Relaxed structures: R-3c Al2O3(0001) on P-3m1 SrZn2P2(0001)

3 cells of Al2O3(0001) on 4 of SrZn2P2(0001), with [1-100] along [11-20]; the film is strained by −1.1% and −1.1% in the plane and +0.6% along its normal. The learned potential PET-MAD placed the film on the substrate, for up to three pairs of terminations. DFT then relaxed up to 6 Å on each side of the interface, with the rest of the substrate held and the rest of the film rigid, and the same atoms of each slab alone.

The interface (48 Al, 72 O, 32 P, 16 Sr and 32 Zn atoms), relaxed in r2SCAN+rVV10:
200
Lattice="8.1361 0 0 -4.0681 7.0461 0 0 0 57.6" pbc="T T F"
Zn 2.032 1.176 6.841
Zn 6.1 1.176 6.841
Zn -0.002 4.699 6.841
Zn 4.066 4.699 6.841
P -0.003 2.349 7.188
P 4.065 2.349 7.188
P -2.037 5.872 7.188
P 2.031 5.872 7.188
Sr 4.066 0.001 9.254
Sr 8.134 0.001 9.254
Sr 2.032 3.524 9.254
Sr 6.1 3.524 9.254
P 2.033 1.174 11.19
P 6.101 1.174 11.19
P -0.001 4.697 11.19
P 4.067 4.697 11.19
Zn 0 2.349 11.853
Zn 4.068 2.349 11.853
Zn -2.034 5.872 11.853
Zn 2.034 5.872 11.853
Zn 2.034 1.174 13.696
Zn 6.102 1.174 13.696
Zn 0 4.697 13.696
Zn 4.068 4.697 13.696
P 0 2.349 14.363
P 4.068 2.349 14.363
P -2.034 5.872 14.363
P 2.034 5.872 14.363
Sr 0 0 16.314
Sr 4.068 0 16.314
Sr -2.034 3.523 16.314
Sr 2.034 3.523 16.314
P 2.034 1.174 18.265
P 6.102 1.174 18.265
P 0 4.697 18.265
P 4.068 4.697 18.265
Zn 0 2.349 18.932
Zn 4.068 2.349 18.932
Zn -2.034 5.872 18.932
Zn 2.034 5.872 18.932
Zn 2.034 1.174 20.775
Zn 6.102 1.174 20.775
Zn 0 4.697 20.775
Zn 4.068 4.697 20.775
P 0 2.349 21.442
P 4.068 2.349 21.442
P -2.034 5.872 21.442
P 2.034 5.872 21.442
Sr 0 0 23.393
Sr 4.068 0 23.393
Sr -2.034 3.523 23.393
Sr 2.034 3.523 23.393
P 2.034 1.174 25.345
P 6.102 1.174 25.345
P 0 4.697 25.345
P 4.068 4.697 25.345
Zn 0 2.349 26.012
Zn 4.068 2.349 26.012
Zn -2.034 5.872 26.012
Zn 2.034 5.872 26.012
Zn 2.034 1.174 27.854
Zn 6.102 1.174 27.854
Zn 0 4.697 27.854
Zn 4.068 4.697 27.854
P -0.009 2.332 28.523
P 4.072 2.348 28.512
P -2.038 5.886 28.523
P 2.055 5.867 28.522
Sr 1.998 3.489 30.427
Sr -2.046 3.568 30.437
Sr 0.046 7.035 30.43
Sr 4.068 7.042 30.607
P -0.001 4.707 32.329
P 2.152 1.007 32.507
P 6.178 1.361 32.509
P 3.854 4.669 32.508
Zn 4.062 2.342 32.785
Zn 0.917 2.774 33.419
Zn -2.134 4.852 33.434
Zn 1.214 6.455 33.427
Al 2.641 0.173 34.758
Al 6.665 2.192 34.76
Al 2.903 4.667 34.761
O 0.014 3.085 35.214
O -1.398 5.488 35.218
O 1.389 5.508 35.218
O 4.174 0.77 35.317
O 2.656 3.041 35.318
O 5.382 3.222 35.316
O 6.73 0.649 35.465
O 1.273 0.888 35.465
O 4.208 5.495 35.465
Al 0.002 4.693 36.146
Al 4.071 2.344 36.249
Al -4.066 7.042 36.321
Al 1.353 2.333 36.567
Al 5.419 4.704 36.568
Al 1.37 7.042 36.567
O -1.25 3.973 37.448
O 1.251 3.968 37.448
O 0.005 6.136 37.449
O 2.814 1.63 37.515
O 5.317 1.613 37.514
O 4.08 3.788 37.515
O 0.013 1.466 37.554
O -2.797 6.297 37.555
O 2.792 6.314 37.555
Al 6.778 2.345 38.365
Al 2.715 4.688 38.365
Al -1.35 7.045 38.365
Al 4.07 2.344 38.841
Al 0.002 4.693 38.814
Al -4.066 7.041 38.867
O 1.464 0.717 39.686
O 3.964 0.717 39.687
O 6.783 0.901 39.686
O -0.104 3.066 39.687
O 5.532 3.065 39.686
O 2.715 3.249 39.686
O 1.464 5.414 39.686
O 3.964 5.415 39.687
O -1.353 5.598 39.686
Al 1.358 2.344 40.538
Al -2.71 4.692 40.538
Al 1.358 7.041 40.538
Al -1.354 2.344 41.007
Al 2.714 4.692 41.007
Al -1.354 7.041 41.007
O 5.426 1.438 41.858
O 0.108 1.622 41.858
O 2.609 1.623 41.858
O 1.358 3.787 41.858
O -1.46 3.971 41.858
O 4.176 3.97 41.858
O -2.71 6.136 41.858
O 0.108 6.319 41.858
O 2.609 6.32 41.858
Al 4.07 2.343 42.71
Al 0.002 4.692 42.71
Al 4.07 7.041 42.71
Al 1.359 2.344 43.179
Al -2.71 4.692 43.179
Al 1.358 7.041 43.179
O 1.252 0.717 44.031
O 6.888 0.717 44.03
O 4.071 0.901 44.03
O 2.82 3.065 44.03
O 5.32 3.066 44.031
O 0.003 3.249 44.03
O -1.248 5.414 44.03
O 1.252 5.415 44.031
O 4.071 5.598 44.03
Al -1.354 2.344 44.882
Al 2.714 4.692 44.882
Al -1.354 7.041 44.882
Al 4.07 2.344 45.351
Al 0.002 4.692 45.351
Al -4.066 7.041 45.351
O 2.714 1.438 46.202
O -0.103 1.623 46.202
O 5.532 1.622 46.202
O -1.354 3.787 46.202
O 1.464 3.97 46.202
O 3.965 3.971 46.202
O 2.714 6.136 46.202
O -2.604 6.319 46.202
O -0.103 6.32 46.202
Al 1.358 2.344 47.059
Al -2.71 4.692 47.059
Al 1.358 7.041 47.059
Al -1.353 2.343 47.507
Al 2.715 4.692 47.507
Al -1.353 7.041 47.507
O 4.159 0.728 48.387
O 6.695 0.726 48.388
O 1.358 0.879 48.388
O 0.091 3.077 48.387
O 2.627 3.075 48.388
O 5.426 3.227 48.388
O -1.441 5.424 48.388
O 4.159 5.426 48.387
O 1.358 5.576 48.388
Al 4.07 2.344 49.393
Al 0.002 4.693 49.393
Al -4.066 7.042 49.393
Al 1.359 2.344 49.65
Al -2.71 4.693 49.65
Al 1.359 7.041 49.65
O 0.07 1.476 50.549
O 4.138 3.825 50.549
O 0.07 6.173 50.549
O 5.318 1.545 50.551
O 2.754 1.663 50.55
O 1.25 3.894 50.551
O -1.314 4.012 50.55
O -2.818 6.242 50.551
O 2.754 6.36 50.55
Al -1.354 2.344 50.765
Al 2.714 4.693 50.765
Al -1.354 7.042 50.765

The strained slab of R-3c Al2O3(0001) alone (48 Al and 72 O atoms), relaxed in r2SCAN+rVV10:
120
Lattice="8.1361 0 0 -4.0681 7.0461 0 0 0 28.8" pbc="T T F"
Al -1.352 2.341 6.605
Al 2.716 4.69 6.605
Al -1.352 7.038 6.605
O 6.745 0.672 6.79
O 4.181 0.793 6.79
O 1.29 0.86 6.79
O 2.677 3.021 6.791
O 0.113 3.142 6.79
O 5.358 3.209 6.79
O -1.391 5.37 6.79
O 4.181 5.49 6.79
O 1.29 5.557 6.79
Al 4.072 2.341 7.689
Al 0.004 4.69 7.689
Al -4.064 7.038 7.689
Al 1.36 2.341 7.947
Al -2.708 4.689 7.947
Al 1.36 7.038 7.946
O 0.004 1.456 8.954
O 2.804 1.61 8.954
O 5.339 1.608 8.954
O 4.072 3.804 8.954
O -1.264 3.958 8.954
O 1.271 3.957 8.954
O 0.005 6.153 8.954
O -2.797 6.306 8.954
O 2.804 6.307 8.954
Al -1.352 2.341 9.838
Al 2.716 4.689 9.838
Al -1.352 7.038 9.838
Al 4.072 2.341 10.283
Al 0.004 4.689 10.283
Al -4.064 7.038 10.283
O 1.466 0.714 11.142
O 3.966 0.714 11.143
O 6.785 0.897 11.142
O -0.102 3.063 11.143
O 5.534 3.062 11.142
O 2.716 3.246 11.142
O 1.466 5.411 11.142
O 3.966 5.412 11.143
O -1.352 5.595 11.142
Al 1.36 2.341 11.993
Al -2.708 4.689 11.993
Al 1.36 7.038 11.993
Al -1.352 2.341 12.463
Al 2.716 4.689 12.463
Al -1.352 7.038 12.463
O 5.428 1.435 13.314
O 0.11 1.619 13.314
O 2.61 1.619 13.314
O 1.36 3.784 13.314
O -1.458 3.968 13.314
O 4.178 3.967 13.314
O -2.708 6.133 13.314
O 0.11 6.316 13.314
O 2.61 6.317 13.314
Al 4.072 2.34 14.166
Al 0.004 4.689 14.166
Al 4.072 7.038 14.166
Al 1.36 2.341 14.634
Al -2.708 4.689 14.634
Al 1.36 7.038 14.634
O 1.254 0.714 15.487
O 6.89 0.714 15.486
O 4.072 0.897 15.486
O 2.822 3.062 15.486
O 5.322 3.063 15.487
O 0.004 3.246 15.486
O -1.246 5.411 15.486
O 1.254 5.412 15.487
O 4.072 5.595 15.486
Al -1.352 2.341 16.338
Al 2.716 4.689 16.338
Al -1.352 7.038 16.338
Al 4.072 2.341 16.807
Al 0.004 4.689 16.807
Al -4.064 7.038 16.807
O 2.716 1.435 17.658
O -0.102 1.619 17.658
O 5.534 1.619 17.658
O -1.352 3.784 17.658
O 1.466 3.967 17.658
O 3.966 3.968 17.658
O 2.716 6.133 17.658
O -2.602 6.316 17.658
O -0.102 6.317 17.658
Al 1.36 2.34 18.515
Al -2.708 4.689 18.515
Al 1.36 7.038 18.515
Al -1.352 2.34 18.962
Al 2.717 4.689 18.962
Al -1.352 7.038 18.962
O 4.161 0.725 19.843
O 6.697 0.723 19.844
O 1.36 0.876 19.843
O 0.093 3.074 19.843
O 2.629 3.072 19.844
O 5.428 3.224 19.843
O -1.439 5.421 19.844
O 4.161 5.422 19.843
O 1.36 5.573 19.843
Al 4.072 2.341 20.849
Al 0.004 4.69 20.849
Al -4.064 7.038 20.849
Al 1.36 2.341 21.106
Al -2.708 4.689 21.106
Al 1.36 7.038 21.106
O 0.072 1.473 22.005
O 5.32 1.542 22.007
O 2.756 1.66 22.006
O 4.14 3.821 22.005
O 1.252 3.891 22.007
O -1.312 4.009 22.006
O -2.817 6.239 22.007
O 0.072 6.17 22.005
O 2.756 6.357 22.006
Al -1.352 2.341 22.221
Al 2.716 4.69 22.221
Al -1.352 7.039 22.221
